Crystal record: AlGa3Te6 (P1)

AlGa3Te6 was modelled from Al2Te3 (Imm2; itself a constructed crystal) by replacing 75% of the Al by Ga in an ordered pattern.

Method
Our DFT code relaxed the cell in PBEsol, with our DFT code's soft PAW datasets, plane waves to 420 eV, Gaussian smearing of 0.02 eV. That geometry also served for G0W0@HSE06 (VASP). A copy was also relaxed with the machine-learned potential SevenNet-0.

Computing times, on virtual CPUs of a shared AMD EPYC server
Method | k-points | One run
PBEsol (our DFT code) | 4×4×4 | 1.7 min on 1 CPU
r2SCAN (our DFT code) | 4×4×4 | 78 s on 1 CPU
LMBJ (VASP) | 4×4×4 | not given
TPSSh (VASP) | 2×2×2 | not given
HSE06 (VASP) | 2×2×2 | not given
G0W0@HSE06 (VASP) | 2×2×2 | not given
evGW0@r2SCAN (VASP) | 2×2×2 | not given
SevenNet-0 | n/a | under 1 s on 1 CPU
One run is the wall time to compute the 10-atom cell from scratch, at fixed geometry with those k-points, plus any analysis of its bands, orbitals and charges, which differs between methods.

The G0W0@HSE06 gap is rough, as its basis and k-mesh aren't fully converged. Spin-orbit coupling is left out of the properties listed below, though the crystal holds Te.

Structure
The crystal is triclinic, P1 (No. 1), with a = 7.209 Å, b = 7.213 Å, c = 7.266 Å, α = 100.2°, β = 100.1°, γ = 119.5°. Its sites are Ga (0.338, 0.660, 0.500), (0.838, 0.160, 0.001), (0.158, 0.836, 0.001); Al (0.661, 0.339, 0.501); Te (0.865, 0.866, 0.136), (0.367, 0.367, 0.634), (0.044, 0.737, 0.610), (0.543, 0.236, 0.110), (0.238, 0.543, 0.109), (0.736, 0.044, 0.610). Al has 4 Te at 2.56 to 2.67 Å; Ga has 4 Te at 2.56 to 2.68 Å.

Properties
Band gap (eV): PBEsol gives 0.20, G0W0@HSE06 gives 1.22
Formation energy (eV/atom): PBEsol gives −0.287, SevenNet-0 gives −0.377
Volume per atom (Å³): PBEsol gives 30.81, SevenNet-0 gives 33.02
Bulk modulus (GPa): PBEsol gives 27

The self-consistent evGW0@r2SCAN in the program VASP gives a band gap of 1.21 eV.

Stability
At 0 K, PBEsol finds no imaginary vibration at the zone centre, though SevenNet-0 finds it unstable, with imaginary vibration at the zone centre (down to 28i cm⁻¹).